Relaxed point defects in VO2Br (P21/m)

Each is one defect in a periodic cell, named by the atoms that it adds and removes. Nearby atoms may have rearranged, and its site needn't be the most stable one. Unless it was free, the lattice is the bulk crystal's, which may come from another functional.

V in place of one O atom (Br16O31V17, charge +5, atomic moments summing to 1.9 μB), loosely relaxed in r2SCAN+rVV10:
64
Lattice="8.2382 -7.1573 0.0158 -8.2382 -7.1573 -0.0158 -6.2262 0 -9.5439" pbc="T T T"
O -6.236 -11.618 -8.667
O -5.948 -8.063 -8.717
O -10.212 -4.533 -8.711
O -6.08 -0.861 -8.671
O -2.04 -8.032 -8.605
O -6.352 -4.536 -8.618
O -1.994 -4.368 -8.611
O -10.822 -7.964 -8.547
O -8.225 -6.508 -8.507
O -4.424 -2.736 -8.478
V -5.593 -9.858 -8.402
O -3.962 -9.94 -8.391
V -1.926 -9.851 -8.351
V -9.932 -9.789 -8.438
V -9.8 -6.281 -8.396
V -5.652 -6.307 -8.407
O -3.995 -6.165 -8.365
V 1.59 -6.213 -8.445
V -6.62 -2.828 -8.449
O -8.286 -2.667 -8.352
O -8.364 -9.586 -8.276
V -2.065 -6.258 -8.272
O -0.025 -6.278 -8.167
V -4.275 -1.373 -7.603
Br 2.933 -6.321 -6.434
Br -6.027 -9.787 -6.152
Br -6.085 -6.309 -6.158
Br -2.076 -9.865 -6.064
Br -10.03 -6.144 -6.102
Br -6.167 -2.523 -6.101
Br -2.492 -2.432 -6.107
Br -2.164 -6.235 -5.99
Br -8.35 -8.065 -3.512
Br -4.245 -8.05 -3.456
Br 0.201 -8.041 -3.461
Br 0.069 -4.478 -3.504
Br -4.052 -11.573 -3.406
Br 0.005 -11.612 -3.435
Br 4.261 -7.955 -3.408
Br -4.162 -4.46 -3.44
O -2.021 -4.602 -1.257
V -0.423 -4.538 -1.286
V -0.449 -11.542 -1.202
O -1.87 -8.055 -1.234
O -6.364 -7.99 -1.23
V -4.75 -7.992 -1.241
V -0.283 -8.047 -1.219
O 2.235 -8.002 -1.15
V 3.833 -8.014 -1.169
V -4.522 -4.503 -1.18
V -0.409 -0.903 -1.249
O 2.12 -11.674 -1.096
O -2.049 -11.451 -1.142
O 6.223 -8.064 -1.095
O 2.173 -4.431 -1.124
V 3.77 -4.405 -1.143
O -0.152 -13.389 -0.774
O 0.128 -9.84 -0.785
O 4.15 -9.842 -0.756
O -4.141 -9.693 -0.759
O -4.144 -6.331 -0.81
O 0.128 -6.241 -0.798
O -0.112 -2.724 -0.791
O 4.204 -6.197 -0.698

V in place of one O atom (Br16O31V17, charge +7), loosely relaxed in r2SCAN+rVV10:
64
Lattice="8.2382 -7.1573 0.0158 -8.2382 -7.1573 -0.0158 -6.2262 0 -9.5439" pbc="T T T"
O -6.429 -0.833 -8.806
V -6.69 -13.369 -8.665
O -6.238 -11.626 -8.746
O -5.942 -8.043 -8.703
O -2.027 -8.026 -8.63
O -10.216 -4.548 -8.599
O -2.02 -4.4 -8.619
V -9.841 -9.863 -8.488
V -1.908 -9.957 -8.353
O -3.953 -9.934 -8.42
V -5.586 -9.836 -8.433
O -8.19 -6.494 -8.435
V -5.595 -6.296 -8.367
O -3.961 -6.164 -8.37
O -6.267 -4.45 -8.418
V -6.618 -2.799 -8.45
O -4.429 -2.491 -8.43
O -8.271 -9.7 -8.306
O -10.689 -8.042 -8.258
V -9.757 -6.323 -8.262
V -1.929 -6.317 -8.285
O -8.308 -2.72 -8.28
O -0.085 -6.168 -8.192
V -3.975 -1.469 -7.271
Br -4.839 -13.472 -6.955
Br -6.015 -9.832 -6.187
Br -2.171 -9.832 -6.076
Br -6.018 -6.343 -6.122
Br -2.202 -6.324 -6.023
Br -9.874 -6.091 -5.968
Br -2.419 -2.739 -5.99
Br -6.02 -2.265 -6.046
Br -0.042 -4.489 -3.562
Br 0.065 -11.519 -3.483
Br -8.265 -8.079 -3.533
Br -4.354 -8.055 -3.483
Br -4.186 -11.587 -3.425
Br 0.154 -7.98 -3.442
Br 4.148 -7.921 -3.449
Br -4.189 -4.509 -3.428
V -0.471 -4.539 -1.351
V -0.491 -11.461 -1.283
O 6.116 -8.134 -1.252
V -4.766 -7.988 -1.274
V -0.516 -0.94 -1.302
O -2.089 -11.36 -1.242
O -1.891 -8.002 -1.208
V -0.304 -7.991 -1.2
V 3.794 -8.017 -1.195
V -4.51 -4.552 -1.177
O -2.07 -4.62 -1.232
V 3.706 -4.409 -1.164
O 2.136 -11.72 -1.078
O -6.374 -7.98 -1.145
O 2.199 -8.023 -1.138
O 2.112 -4.378 -1.099
O -0.298 -13.367 -0.915
O 0.115 -9.796 -0.805
O -0.161 -2.761 -0.778
O 4.132 -9.883 -0.721
O -4.145 -9.665 -0.73
O -4.162 -6.386 -0.676
O 0.111 -6.165 -0.74
O 4.155 -6.199 -0.731

V in place of one O atom (Br16O31V17, charge -1, atomic moments summing to 1.9 μB), loosely relaxed in r2SCAN+rVV10:
64
Lattice="8.2382 -7.1573 0.0158 -8.2382 -7.1573 -0.0158 -6.2262 0 -9.5439" pbc="T T T"
O -6.187 -11.583 -8.812
O -5.982 -8.054 -8.766
O -10.315 -4.546 -8.761
O -2.119 -4.413 -8.761
O -2.052 -8.044 -8.723
O -6.125 -4.466 -8.661
O -6.576 -0.878 -8.673
V -9.674 -9.821 -8.536
O -8.067 -9.694 -8.471
O -10.507 -8.018 -8.544
V -9.596 -6.275 -8.487
V 1.437 -6.212 -8.544
O -4.044 -9.903 -8.377
V -5.683 -9.84 -8.438
O -7.978 -6.35 -8.41
V -5.727 -6.218 -8.376
O -8.356 -2.788 -8.366
V -6.666 -2.661 -8.352
V -1.973 -9.867 -8.337
O -4.062 -6.214 -8.35
V -2.125 -6.24 -8.291
O -0.173 -6.097 -8.168
O -4.517 -2.109 -7.892
V -3.521 -1.115 -7.068
Br -5.18 -13.498 -6.652
Br -6.145 -9.857 -6.148
Br -10.161 -6.314 -6.076
Br -6.11 -6.332 -6.083
Br -2.009 -2.768 -6.073
Br -2.13 -9.833 -5.998
Br -6.498 -2.847 -5.974
Br -2.194 -6.311 -5.946
Br -4.086 -11.57 -3.456
Br -0.017 -11.612 -3.474
Br -8.188 -8.051 -3.477
Br 4.12 -8.071 -3.539
Br 0.232 -7.976 -3.499
Br 0.064 -4.458 -3.459
Br -4.45 -8.053 -3.421
Br -4.016 -4.525 -3.412
O -1.826 -8.04 -1.263
O 2.121 -11.794 -1.171
V -0.481 -11.518 -1.223
O -2.085 -11.35 -1.194
O 6.034 -8.163 -1.24
V 3.806 -8.058 -1.197
V -4.764 -8.016 -1.155
V -0.23 -8.017 -1.22
O 2.196 -8.014 -1.194
V -0.35 -4.478 -1.182
O 2.108 -4.45 -1.167
V -0.586 -0.929 -1.17
O -1.957 -4.553 -1.149
V -4.52 -4.522 -1.133
V 3.712 -4.473 -1.14
O -6.365 -7.915 -0.986
O -0.308 -13.335 -0.873
O 4.056 -9.881 -0.861
O 0.178 -9.809 -0.88
O 4.151 -6.236 -0.904
O -4.19 -9.716 -0.814
O -4.04 -6.362 -0.833
O 0.155 -6.243 -0.81
O -0.038 -2.73 -0.765

V in place of one O atom (Br16O31V17, charge +2, atomic moments summing to 4.7 μB), loosely relaxed in r2SCAN+rVV10:
64
Lattice="8.2382 -7.1573 0.0158 -8.2382 -7.1573 -0.0158 -6.2262 0 -9.5439" pbc="T T T"
O -6.201 -11.609 -8.754
O -6.07 -8.071 -8.733
O -2.035 -8.069 -8.694
O -6.198 -4.573 -8.717
O -10.141 -4.475 -8.732
O -2.126 -4.44 -8.68
O -10.754 -7.964 -8.616
O -5.909 -0.747 -8.639
V -9.831 -6.267 -8.484
V -5.984 -2.759 -8.468
V -5.639 -9.869 -8.419
O -4.041 -9.93 -8.4
V -10.081 -9.804 -8.425
V -1.494 -9.832 -8.391
V -5.669 -6.307 -8.387
V 1.539 -6.221 -8.436
O -8.097 -2.607 -8.379
O -8.5 -9.672 -8.319
O -8.258 -6.47 -8.329
O -4.026 -6.274 -8.341
V -2.02 -6.258 -8.273
O -0.109 -6.271 -8.254
O -4.287 -2.619 -8.311
V -4.227 -0.972 -7.255
Br -6.162 -9.806 -6.164
Br -10.666 -6.286 -6.233
Br 2.509 -6.26 -6.194
Br -1.962 -9.865 -6.135
Br -6.123 -6.314 -6.126
Br -2.409 -2.524 -6.055
Br -2.102 -6.277 -5.953
Br -6.03 -2.474 -6.002
Br -8.305 -8.047 -3.534
Br 0.077 -4.491 -3.469
Br -4.132 -11.569 -3.432
Br -0.012 -11.617 -3.449
Br -4.145 -8.069 -3.444
Br 0.021 -8.039 -3.441
Br 4.26 -8.017 -3.399
Br -4.073 -4.489 -3.442
O -6.293 -7.946 -1.286
V -0.49 -11.558 -1.194
O -2.094 -11.486 -1.156
V -0.407 -8.059 -1.177
O 2.171 -8.101 -1.179
V -4.689 -8.02 -1.229
O -1.963 -4.555 -1.19
V -4.469 -4.451 -1.185
V -0.361 -4.529 -1.204
O 2.069 -4.49 -1.157
V 3.673 -4.486 -1.158
V -0.346 -0.874 -1.25
O 2.175 -11.627 -1.134
O -2.005 -8.066 -1.132
O 6.292 -8.073 -1.112
V 3.765 -8.042 -1.145
O -0.129 -13.371 -0.847
O -4.237 -9.762 -0.789
O 0.057 -9.834 -0.83
O 4.238 -9.846 -0.789
O -4.095 -6.299 -0.816
O 0.081 -6.299 -0.822
O 4.12 -6.24 -0.834
O 0.005 -2.689 -0.838

V in place of one O atom (Br16O31V17, charge +4, atomic moments summing to 2.9 μB), loosely relaxed in r2SCAN+rVV10:
64
Lattice="8.2382 -7.1573 0.0158 -8.2382 -7.1573 -0.0158 -6.2262 0 -9.5439" pbc="T T T"
O -5.962 -8.042 -8.756
O -6.223 -11.573 -8.708
O -10.237 -4.544 -8.679
O -6.314 -4.523 -8.696
O -2.05 -8.029 -8.594
O -1.989 -4.373 -8.633
O -6.164 -0.918 -8.649
V -9.909 -9.791 -8.464
O -10.764 -7.987 -8.526
O -8.227 -6.494 -8.531
V -6.655 -2.76 -8.477
O -4.394 -2.717 -8.485
V -5.626 -9.862 -8.42
O -3.983 -9.931 -8.37
V -9.798 -6.292 -8.363
V -5.648 -6.264 -8.439
V 1.552 -6.235 -8.435
O -3.998 -6.146 -8.392
V -1.993 -9.85 -8.319
O -8.338 -9.596 -8.321
V -2.021 -6.253 -8.261
O -8.308 -2.682 -8.339
O -0.083 -6.261 -8.111
V -4.251 -1.444 -7.491
Br -5.08 -13.457 -6.583
Br -6.083 -9.732 -6.168
Br -6.082 -6.289 -6.184
Br -9.919 -6.179 -6.063
Br -6.115 -2.568 -6.088
Br -2.431 -2.486 -6.093
Br -2.082 -9.85 -6.03
Br -2.262 -6.212 -5.989
Br -8.316 -8.058 -3.491
Br 0.21 -8.026 -3.477
Br 0.05 -4.468 -3.491
Br -4.053 -11.59 -3.425
Br 0.063 -11.625 -3.419
Br -4.311 -8.036 -3.435
Br 4.252 -7.987 -3.409
Br -4.172 -4.459 -3.413
O -1.882 -8.052 -1.255
V -0.454 -4.54 -1.261
V -0.44 -11.543 -1.183
O -2.043 -11.447 -1.16
O -6.371 -7.992 -1.176
V -4.761 -7.994 -1.207
V -0.293 -8.041 -1.231
O 2.236 -8.012 -1.153
V 3.834 -8.019 -1.164
O -2.053 -4.615 -1.24
V 3.779 -4.42 -1.159
V -0.429 -0.892 -1.232
O 2.124 -11.675 -1.074
O 6.199 -8.052 -1.109
V -4.519 -4.508 -1.147
O 2.184 -4.43 -1.143
O -0.15 -13.386 -0.777
O 0.13 -9.823 -0.816
O -4.135 -9.703 -0.772
O -4.155 -6.335 -0.786
O 0.127 -6.245 -0.842
O -0.142 -2.721 -0.834
O 4.149 -9.848 -0.731
O 4.198 -6.207 -0.71

V in place of one O atom (Br16O31V17, charge +6, atomic moments summing to 0.9 μB), loosely relaxed in r2SCAN+rVV10:
64
Lattice="8.2382 -7.1573 0.0158 -8.2382 -7.1573 -0.0158 -6.2262 0 -9.5439" pbc="T T T"
O -6.228 -11.626 -8.656
O -5.941 -8.057 -8.7
O -10.199 -4.503 -8.66
O -6.062 -0.855 -8.686
O -2.057 -8.003 -8.621
O -6.386 -4.533 -8.576
O -1.968 -4.412 -8.603
O -10.811 -7.981 -8.529
O -8.267 -6.562 -8.483
V 1.599 -6.21 -8.457
V -6.602 -2.843 -8.454
V -5.569 -9.86 -8.399
O -3.94 -9.928 -8.388
V -1.867 -9.913 -8.364
V -9.925 -9.809 -8.432
V -9.831 -6.321 -8.365
V -5.613 -6.323 -8.412
O -3.964 -6.153 -8.378
O -4.436 -2.746 -8.449
O -8.299 -2.628 -8.366
O -8.361 -9.603 -8.277
V -2.016 -6.267 -8.287
O -0.03 -6.288 -8.169
V -4.284 -1.378 -7.579
Br 2.909 -6.349 -6.428
Br -6.018 -9.776 -6.156
Br -6.044 -6.306 -6.165
Br -2.063 -9.847 -6.085
Br -10.08 -6.111 -6.087
Br -6.175 -2.515 -6.103
Br -2.486 -2.432 -6.102
Br -2.166 -6.227 -6.016
Br -8.331 -8.061 -3.511
Br 0.163 -8.03 -3.457
Br -4.197 -4.454 -3.453
Br 0.044 -4.482 -3.52
Br -4.074 -11.56 -3.429
Br 0.016 -11.601 -3.436
Br -4.237 -8.033 -3.442
Br 4.253 -7.969 -3.418
O -2.038 -4.601 -1.261
V -0.439 -4.538 -1.313
V -0.399 -0.901 -1.256
V -0.447 -11.537 -1.213
O -2.047 -11.45 -1.158
O -1.885 -8.052 -1.222
O -6.349 -7.997 -1.232
V -4.738 -7.988 -1.237
V -0.298 -8.042 -1.218
O 2.221 -7.99 -1.16
V 3.818 -8.002 -1.188
V -4.524 -4.492 -1.207
V 3.773 -4.404 -1.177
O 2.121 -11.656 -1.092
O 6.234 -8.066 -1.105
O 2.176 -4.437 -1.129
O -0.145 -13.385 -0.779
O 0.122 -9.834 -0.77
O -4.165 -6.308 -0.775
O 0.113 -6.226 -0.78
O -0.113 -2.737 -0.787
O 4.146 -9.835 -0.745
O -4.146 -9.703 -0.745
O 4.207 -6.194 -0.721

V in place of one Br atom (Br15O32V17, charge +2, atomic moments summing to 3.8 μB), loosely relaxed in r2SCAN+rVV10:
64
Lattice="8.2382 -7.1573 0.0158 -8.2382 -7.1573 -0.0158 -6.2262 0 -9.5439" pbc="T T T"
O -6.172 -11.703 -8.955
O -6.106 -4.519 -8.877
O -6.265 -1.025 -8.871
O -10.34 -8.138 -8.752
O -1.964 -8.106 -8.819
O -6.032 -8.006 -8.818
O -1.93 -4.489 -8.843
O -10.436 -4.6 -8.731
V -6.525 -13.495 -8.574
V -5.646 -9.896 -8.592
O -3.894 -6.259 -8.582
V -9.676 -9.882 -8.496
O -4.015 -9.873 -8.484
V -9.91 -6.338 -8.492
V -5.528 -6.296 -8.544
V -1.852 -9.935 -8.41
O -8.072 -9.82 -8.364
V -1.816 -6.34 -8.412
O -8.338 -2.861 -8.286
V -6.567 -2.792 -8.338
O -8.344 -6.305 -8.223
O 0.064 -6.311 -8.217
O -5.514 -13.303 -7.154
O -6.023 -2.757 -6.843
Br -5.898 -6.23 -6.271
Br -2.215 -2.796 -6.318
Br -5.91 -10.314 -6.062
Br -2.219 -9.822 -6.119
Br -10.766 -6.34 -6.143
Br -2.127 -6.234 -6.116
V -4.834 -12.48 -5.741
Br 2.008 -6.314 -4.294
Br 0.19 -11.713 -3.577
Br -3.539 -11.523 -3.607
Br -8.162 -8.096 -3.602
Br -0.412 -4.397 -3.569
Br -0.335 -8.277 -3.531
Br -4.174 -8.057 -3.454
Br -4.142 -4.617 -3.46
Br -3.793 -1.292 -3.541
O 2.387 -4.554 -1.519
O 2.296 -8.011 -1.412
O -1.922 -11.593 -1.313
V -0.311 -11.647 -1.315
V 3.888 -8.115 -1.298
V -0.535 -4.553 -1.27
V 3.959 -4.541 -1.266
O -2.01 -1.031 -1.294
V -0.4 -1.049 -1.328
O 2.044 -11.733 -1.215
O -6.198 -8.212 -1.16
V -4.596 -8.151 -1.197
V -0.435 -8.05 -1.236
V -4.59 -4.563 -1.214
O -2.022 -8.02 -1.065
O -2.126 -4.625 -1.08
O 0.105 -6.282 -0.974
O -0.049 -2.806 -0.992
O -0.042 -13.518 -0.928
O -3.988 -9.876 -0.877
O 0.106 -9.827 -0.941
O 4.345 -6.319 -0.949
O 4.107 -9.951 -0.836
O -4.166 -6.362 -0.827

V in place of one Br atom (Br15O32V17, charge +4, atomic moments summing to 3.6 μB), loosely relaxed in r2SCAN+rVV10:
64
Lattice="8.2382 -7.1573 0.0158 -8.2382 -7.1573 -0.0158 -6.2262 0 -9.5439" pbc="T T T"
O -6.207 -11.315 -9.017
O -6.128 -8.144 -8.901
O -10.508 -8.042 -8.788
O -2.106 -4.424 -8.811
V -5.809 -13.23 -8.659
O -1.939 -8.006 -8.715
O -10.348 -4.388 -8.689
O -6.133 -0.75 -8.746
O -6.14 -4.432 -8.58
V -10.114 -6.191 -8.459
O -12.447 -6.051 -8.467
O 0.071 -6.085 -8.47
V -10.155 -9.766 -8.413
V -1.465 -9.801 -8.353
O -8.452 -9.704 -8.38
V -5.663 -6.252 -8.383
O -4.07 -6.279 -8.422
V -1.534 -6.193 -8.438
O -4.089 -2.651 -8.425
V -5.705 -2.543 -8.382
V -6.648 -9.751 -8.257
O -8.543 -6.308 -8.232
O -8.103 -2.66 -8.212
O -6.277 -9.806 -6.718
Br -2.262 -9.723 -6.209
Br -6.139 -6.491 -6.159
Br -1.998 -6.185 -6.187
Br 1.836 -5.659 -6.234
Br -2.209 -2.774 -6.136
Br -10.651 -6.373 -6.044
Br -5.814 -2.045 -5.976
V 3.54 -6.765 -5
Br 0.042 -11.845 -3.712
Br -4.157 -11.789 -3.617
Br 0.087 -7.3 -3.551
Br -8.185 -8.413 -3.499
Br -4.152 -8.004 -3.502
Br 4.544 -8.308 -3.391
Br -4.03 -4.536 -3.424
Br -0.052 -4.32 -3.356
V -0.434 -11.474 -1.494
O -0.084 -9.688 -1.487
O -2.037 -11.523 -1.408
O -6.236 -8.001 -1.269
V -4.634 -8.002 -1.268
V -0.442 -7.975 -1.288
O 2.24 -8.013 -1.266
O 2.099 -11.438 -1.249
O -2.038 -7.919 -1.229
O 2.127 -4.507 -1.21
V -4.549 -4.392 -1.192
V 3.716 -4.434 -1.181
V -0.337 -0.84 -1.174
V 3.821 -8.018 -1.068
O 6.301 -7.995 -1.148
O 0.043 -13.31 -0.971
O -2.048 -4.462 -0.99
O -4.187 -9.811 -0.929
O 4.225 -6.234 -0.861
V -0.454 -4.435 -0.916
O 4.238 -9.8 -0.754
O -4.196 -6.217 -0.822
O 0.037 -6.191 -0.731
O 0.032 -2.649 -0.732

V in place of one Br atom (Br15O32V17, charge +5, atomic moments summing to 1 μB), loosely relaxed in r2SCAN+rVV10:
64
Lattice="8.2382 -7.1573 0.0158 -8.2382 -7.1573 -0.0158 -6.2262 0 -9.5439" pbc="T T T"
O -6.243 -11.437 -8.994
O -6.126 -8.085 -8.998
O -6.289 -4.519 -8.835
O -10.553 -8.089 -8.716
O -1.863 -8.044 -8.672
O -10.266 -4.395 -8.663
O -2.09 -4.397 -8.705
O -6.181 -0.777 -8.735
V -5.817 -13.331 -8.642
O -4.11 -6.286 -8.559
V -6.06 -2.721 -8.602
V -5.703 -6.3 -8.524
V -10.117 -6.212 -8.507
O -12.452 -6.133 -8.504
V -9.995 -9.756 -8.351
V -6.496 -9.752 -8.394
V -1.396 -9.815 -8.307
O -8.324 -9.663 -8.295
O -8.552 -6.383 -8.281
V -1.529 -6.215 -8.349
O 0.076 -6.11 -8.325
O -8 -2.683 -8.036
O -4.602 -2.749 -7.945
O -5.937 -9.733 -6.914
Br -6.132 -6.325 -6.281
Br 2.005 -5.477 -6.257
Br -2.354 -9.775 -6.245
Br -2.142 -6.209 -6.148
Br -2.164 -2.765 -6.112
Br -10.658 -6.332 -6.03
Br 2.507 -8.66 -5.327
V 3.635 -6.726 -4.94
Br -4.367 -11.804 -3.626
Br 0.041 -11.626 -3.633
Br -0.382 -7.879 -3.636
Br -8.073 -8.017 -3.545
Br -4.288 -8.048 -3.522
Br -4.13 -4.418 -3.482
Br -0.005 -4.355 -3.52
Br 4.971 -8.023 -3.33
O 2.461 -8.082 -1.467
O -2.156 -11.61 -1.409
V -0.546 -11.486 -1.416
V -0.678 -7.991 -1.37
V -4.607 -8.032 -1.265
V -0.458 -4.513 -1.275
V -0.222 -0.809 -1.28
O 2.182 -11.339 -1.153
O -0.241 -9.739 -1.206
O -6.216 -8.022 -1.197
O -2.279 -7.95 -1.202
O -2.058 -4.458 -1.235
O 2.158 -4.539 -1.153
V -4.478 -4.367 -1.214
V 4.003 -8.034 -1.094
O 6.411 -8.028 -1.127
V 3.745 -4.453 -1.055
O 0.081 -13.296 -0.95
O -0.039 -6.265 -0.965
O -4.173 -9.828 -0.855
O 0.153 -2.671 -0.883
O -4.208 -6.216 -0.832
O 4.389 -9.806 -0.701
O 4.271 -6.23 -0.747

V in place of one Br atom (Br15O32V17, charge +3, atomic moments summing to 0.9 μB), loosely relaxed in r2SCAN+rVV10:
64
Lattice="8.2382 -7.1573 0.0158 -8.2382 -7.1573 -0.0158 -6.2262 0 -9.5439" pbc="T T T"
O -6.249 -11.36 -8.928
O -6.192 -8.082 -8.904
O -10.515 -8.043 -8.777
O -2.104 -4.435 -8.798
O -1.92 -8.037 -8.702
O -6.111 -4.468 -8.727
O -10.287 -4.38 -8.68
O -6.088 -0.717 -8.691
V -5.798 -13.249 -8.617
O -4.073 -6.313 -8.511
V -5.67 -6.236 -8.467
O -12.436 -6.022 -8.451
V -5.705 -2.571 -8.484
V -10.186 -9.775 -8.408
O -8.477 -9.697 -8.387
V -10.113 -6.196 -8.441
V -1.563 -6.206 -8.411
O 0.043 -6.11 -8.407
O -4.079 -2.678 -8.4
V -1.383 -9.811 -8.349
V -6.672 -9.715 -8.298
O -8.543 -6.331 -8.218
O -8.014 -2.66 -8.199
O -6.299 -9.718 -6.758
Br -2.198 -9.749 -6.208
Br -6.099 -6.351 -6.211
Br -2.069 -6.209 -6.171
Br 1.836 -5.61 -6.172
Br -10.74 -6.401 -6.056
Br -2.159 -2.794 -6.123
Br -5.771 -1.989 -5.856
V 3.421 -7.028 -5.039
Br -4.192 -11.908 -3.628
Br 0.051 -11.617 -3.611
Br -0.111 -7.78 -3.574
Br -8.149 -8.016 -3.488
Br -4.235 -8.021 -3.53
Br 4.769 -8.221 -3.383
Br -4.06 -4.485 -3.45
Br -0.044 -4.316 -3.393
O -2.116 -11.577 -1.363
V -0.509 -11.456 -1.382
O 2.348 -8.092 -1.369
V -4.602 -8.004 -1.273
V -0.605 -7.96 -1.315
O 2.168 -11.358 -1.178
O -0.213 -9.705 -1.229
O -6.208 -7.979 -1.229
O -2.212 -7.912 -1.233
O 2.142 -4.551 -1.23
V 3.731 -4.459 -1.194
V -4.486 -4.379 -1.192
V -0.279 -0.798 -1.206
V 3.91 -8.042 -1.082
O 6.355 -7.972 -1.102
O -2.036 -4.446 -1.077
V -0.434 -4.445 -1.113
O 0.071 -13.262 -0.922
O -4.21 -9.821 -0.922
O -0.012 -6.231 -0.851
O 4.355 -9.806 -0.751
O 4.238 -6.25 -0.832
O -4.2 -6.203 -0.812
O 0.083 -2.618 -0.794

V in place of one Br atom (Br15O32V17, charge -1, atomic moments summing to 4.7 μB), loosely relaxed in r2SCAN+rVV10:
64
Lattice="8.2382 -7.1573 0.0158 -8.2382 -7.1573 -0.0158 -6.2262 0 -9.5439" pbc="T T T"
O -6.405 -0.955 -9.037
O -2.113 -8.019 -8.755
O -6.193 -7.851 -8.838
V -6.578 -13.396 -8.693
O -6.323 -11.598 -8.714
O -6.205 -4.467 -8.702
O -1.875 -4.376 -8.745
V -6.03 -9.753 -8.62
O -10.278 -7.987 -8.611
O -10.511 -4.401 -8.623
V -5.747 -2.66 -8.616
V -5.575 -6.152 -8.484
O -3.931 -6.102 -8.511
O -4.149 -2.634 -8.506
V -1.697 -9.808 -8.377
V -9.691 -9.715 -8.391
V -9.881 -6.187 -8.389
V -1.869 -6.174 -8.394
O -8.332 -2.714 -8.413
O 0.013 -6.324 -8.264
O -8.053 -9.656 -8.134
O -8.312 -6.114 -8.122
O -4.539 -9.755 -8.013
O -5.123 -13.753 -7.613
Br -5.902 -6.31 -6.167
Br -2.061 -9.659 -6.095
Br -2.107 -6.225 -6.064
Br -2.213 -2.722 -6.147
Br -6.07 -2.125 -6.147
V 3.434 -7.147 -5.971
Br -10.734 -6.199 -6.03
Br 1.982 -5.604 -5.06
Br 0.123 -11.587 -3.595
Br -8.124 -8.126 -3.607
Br 4.271 -7.997 -3.638
Br -3.706 -11.257 -3.476
Br -0.129 -7.997 -3.538
Br -0.574 -4.388 -3.497
Br -4.073 -7.911 -3.379
Br -4.317 -4.466 -3.344
O 6.08 -8.202 -1.385
O 2.371 -4.358 -1.361
V -0.546 -0.969 -1.361
V -0.355 -11.545 -1.252
V -0.386 -7.887 -1.254
O 2.122 -7.854 -1.32
O -1.968 -11.43 -1.185
V 3.718 -7.963 -1.157
V -0.616 -4.465 -1.205
V 3.965 -4.399 -1.214
O -6.113 -8.051 -1.143
V -4.516 -7.993 -1.113
O -1.99 -7.87 -1.131
V -4.729 -4.418 -1.055
O -0.198 -13.486 -1.022
O 1.892 -11.675 -1.024
O 0.109 -6.116 -0.955
O -2.203 -4.501 -0.987
O 0.004 -2.762 -0.997
O 0.135 -9.661 -0.925
O 4.303 -6.16 -0.917
O 3.96 -9.851 -0.777
O -3.935 -9.705 -0.755
O -4.173 -6.196 -0.722
